Relaxed crystal structures

MgAl2Ge2 (P-3m1), relaxed in PBEsol:
{"group": "P-3m1", "cell": {"a": 4.097, "c": 6.711}, "sites": [["Mg", "1a", 0, 0, 0], ["Al", "2d", "1/3", "2/3", 0.6318], ["Ge", "2d", "1/3", "2/3", 0.2378]]}

MgPdAl2 (Cmcm), no spin, relaxed in r2SCAN:
{"group": "Cmcm", "cell": {"a": 4.065, "b": 9.159, "c": 7.393}, "sites": [["Mg", "4c", 0, 0.065, 0.25], ["Pd", "4c", 0, 0.7779, 0.25], ["Al", "8f", 0, 0.3545, 0.0562]]}

LiMgZnAl (F-43m), no spin, relaxed in r2SCAN:
{"group": "F-43m", "cell": {"a": 6.352}, "sites": [["Al", "4a", 0, 0, 0], ["Mg", "4b", 0.5, 0.5, 0.5], ["Zn", "4c", 0.25, 0.25, 0.25], ["Li", "4d", 0.75, 0.75, 0.75]]}

MgIr2Al (Fm-3m), no spin, relaxed in r2SCAN:
{"group": "Fm-3m", "cell": {"a": 6.064}, "sites": [["Al", "4a", 0, 0, 0], ["Mg", "4b", 0.5, 0.5, 0.5], ["Ir", "8c", 0.25, 0.25, 0.25]]}

MgIr2Al (Fm-3m), relaxed in r2SCAN:
{"group": "Fm-3m", "cell": {"a": 6.064}, "sites": [["Al", "4a", 0, 0, 0], ["Mg", "4b", 0.5, 0.5, 0.5], ["Ir", "8c", 0.25, 0.25, 0.25]]}

MgIr4Al3 (P4/mmm), no spin, relaxed in r2SCAN:
{"group": "P4/mmm", "cell": {"a": 3.009, "c": 12.129}, "sites": [["Mg", "1a", 0, 0, 0], ["Al", "1b", 0, 0, 0.5], ["Al", "2g", 0, 0, 0.2495], ["Ir", "2h", 0.5, 0.5, 0.1352], ["Ir", "2h", 0.5, 0.5, 0.3778]]}

MgIrPtAl (F-43m), relaxed in PBEsol:
{"group": "F-43m", "cell": {"a": 6.095}, "sites": [["Al", "4a", 0, 0, 0], ["Mg", "4b", 0.5, 0.5, 0.5], ["Ir", "4c", 0.25, 0.25, 0.25], ["Pt", "4d", 0.75, 0.75, 0.75]]}

MgIr4GaAl2 (P4/mmm), relaxed in r2SCAN:
{"group": "P4/mmm", "cell": {"a": 6.044, "c": 3.019}, "sites": [["Mg", "1a", 0, 0, 0], ["Ga", "1c", 0.5, 0.5, 0], ["Al", "2f", 0, 0.5, 0], ["Ir", "4k", 0.2552, 0.2552, 0.5]]}
